Relaxed point defects in TiCoPt2 (P4/mmm)

Each is one defect in a periodic cell, named by the atoms that it adds and removes. Nearby atoms may have rearranged, and its site needn't be the most stable one. Unless it was free, the lattice is the bulk crystal's, which may come from another functional.

La in place of one Ti atom (Co16LaPt32Ti15), relaxed in r2SCAN:
64
Lattice="-7.7041 0 -7.5633 0 -7.7041 -7.5633 -15.4082 -15.4082 -15.1267" pbc="T T T"
Co -21.17 -21.17 -26.448
Pt -17.339 -19.251 -24.584
Pt -19.251 -17.339 -24.584
Co -17.336 -17.336 -22.69
Pt -15.408 -17.335 -20.813
Pt -17.335 -15.408 -20.813
Co -13.466 -17.35 -18.932
Ti -15.408 -15.408 -18.931
Co -17.35 -13.466 -18.932
Co -13.466 -13.466 -18.932
Pt -15.408 -17.389 -17.129
Pt -17.389 -15.408 -17.129
Pt -13.427 -15.408 -17.129
Pt -15.408 -13.427 -17.129
Pt -9.631 -15.408 -17.004
Pt -11.547 -13.477 -17.021
Pt -9.635 -11.565 -17.021
Pt -13.477 -11.547 -17.021
Pt -15.408 -9.631 -17.004
Pt -11.565 -9.635 -17.021
Ti -11.58 -15.408 -15.127
Co -9.631 -13.481 -15.127
Co -13.393 -13.393 -15.127
Ti -15.408 -11.58 -15.127
Ti -11.556 -11.556 -15.127
Co -9.719 -9.719 -15.127
Co -13.481 -9.631 -15.127
Pt -11.547 -13.477 -13.233
Pt -7.704 -13.481 -13.249
Pt -9.635 -11.565 -13.233
Pt -13.477 -11.547 -13.233
Pt -11.565 -9.635 -13.233
Pt -13.481 -7.704 -13.249
Pt -7.704 -9.685 -13.124
Pt -9.685 -7.704 -13.124
Pt -5.723 -7.704 -13.124
Pt -7.704 -5.723 -13.124
Ti -11.556 -11.556 -11.345
Ti -7.704 -11.556 -11.345
Co -9.646 -9.646 -11.321
Co -5.762 -9.646 -11.321
Ti -11.556 -7.704 -11.345
Ti -7.704 -7.704 -11.323
Co -9.646 -5.762 -11.321
Pt -3.861 -5.773 -9.457
Pt -5.773 -3.861 -9.457
Pt -5.777 -7.704 -9.441
Pt -7.704 -5.777 -9.441
Ti -7.704 -7.704 -7.563
Ti -3.828 -7.704 -7.563
Co -5.777 -5.777 -7.563
Co -2.015 -5.689 -7.563
Ti -3.852 -3.852 -7.563
Ti -7.704 -3.828 -7.563
Co -5.689 -2.015 -7.563
Pt -3.861 -5.773 -5.669
Pt -5.773 -3.861 -5.669
Pt -1.931 -3.843 -5.669
Pt -3.843 -1.931 -5.669
Ti -3.852 -3.852 -3.782
Ti 0 -3.852 -3.782
Co -1.942 -1.942 -3.806
Ti -3.852 0 -3.782
La 0 0 0
